Relaxed point defects in Ca6Ni16Si7 (R3m)

Each is one defect in a periodic cell, named by the atoms that it adds and removes. Nearby atoms may have rearranged, and its site needn't be the most stable one. Unless it was free, the lattice is the bulk crystal's, which may come from another functional.

One interstitial H atom (Ca18HNi48Si21), relaxed in r2SCAN with the lattice free:
88
Lattice="7.7278 4.4646 0.0013 -15.4555 0 0 0 -2.9711 18.056" pbc="T T T"
Ni -12.882 0.064 0.146
Ni -7.725 0.055 0.146
Ni -2.568 0.064 0.146
Ni -8.961 2.201 0.149
Ni -6.489 2.201 0.149
Ni -3.797 2.19 0.161
Ni -1.349 2.197 0.155
Ni 1.354 2.197 0.155
Ni 3.803 2.19 0.161
H -7.725 1.477 1.055
Ca -10.291 0.006 1.736
Ca -5.16 0.006 1.736
Ca 0.003 -0.012 1.735
Si -5.13 2.989 1.775
Si 0.003 2.952 1.776
Si 5.135 2.989 1.775
Ni -12.871 0.029 3.469
Ni -7.725 0.004 3.495
Ni -2.579 0.029 3.469
Ni -9.009 2.229 3.497
Ni -6.442 2.229 3.497
Ni -3.831 2.221 3.467
Ni -1.31 2.212 3.468
Ni 1.315 2.212 3.468
Ni 3.836 2.221 3.467
Ca -10.294 0.004 5.11
Ca -5.157 0.004 5.11
Ca 0.003 -0.009 5.109
Si -5.129 2.987 5.216
Si 0.003 2.951 5.215
Si 5.134 2.987 5.216
Si -7.725 1.487 5.271
Si -2.573 1.487 5.281
Si 2.578 1.487 5.281
Ni -12.873 -0.018 7
Ni -7.725 -0.023 6.984
Ni -2.577 -0.018 7
Ni -9.033 2.246 6.984
Ni -6.417 2.246 6.984
Ni -3.876 2.246 7.001
Ni -1.267 2.24 6.999
Ni 1.272 2.24 6.999
Ni 3.881 2.246 7.001
Ca -10.299 0.003 8.347
Ca -5.151 0.003 8.347
Ca 0.003 0 8.346
Si -5.15 2.979 8.972
Si 0.003 2.981 8.97
Si 5.155 2.979 8.972
Ca -7.725 1.489 9.635
Ca -2.573 1.489 9.642
Ca 2.578 1.489 9.642
Ni -11.602 -0.753 10.968
Ni -8.999 -0.752 10.963
Ni -6.452 -0.752 10.963
Ni -3.849 -0.753 10.968
Ni -1.299 -0.752 10.962
Ni 1.304 -0.752 10.962
Ni -5.151 1.504 10.966
Ni 0.003 1.505 10.97
Ni 5.156 1.504 10.966
Si -12.879 -1.49 12.733
Si -7.725 -1.485 12.736
Si -2.571 -1.49 12.733
Si -10.298 0.002 12.686
Si -5.152 0.002 12.686
Si 0.003 -0.003 12.684
Ca -7.725 1.489 12.939
Ca -2.574 1.489 12.941
Ca 2.579 1.489 12.941
Ni -11.587 -0.742 14.495
Ni -9.02 -0.738 14.502
Ni -6.431 -0.738 14.502
Ni -3.863 -0.742 14.495
Ni -1.283 -0.741 14.501
Ni 1.288 -0.741 14.501
Ni -5.15 1.487 14.509
Ni 0.003 1.481 14.501
Ni 5.155 1.487 14.509
Si -12.874 -1.476 16.318
Si -7.725 -1.485 16.296
Si -2.576 -1.476 16.318
Ni -10.318 -0.004 16.397
Ni -5.132 -0.004 16.397
Ni 0.003 -0.011 16.396
Ca -7.725 1.491 16.387
Ca -2.574 1.492 16.388
Ca 2.579 1.492 16.388
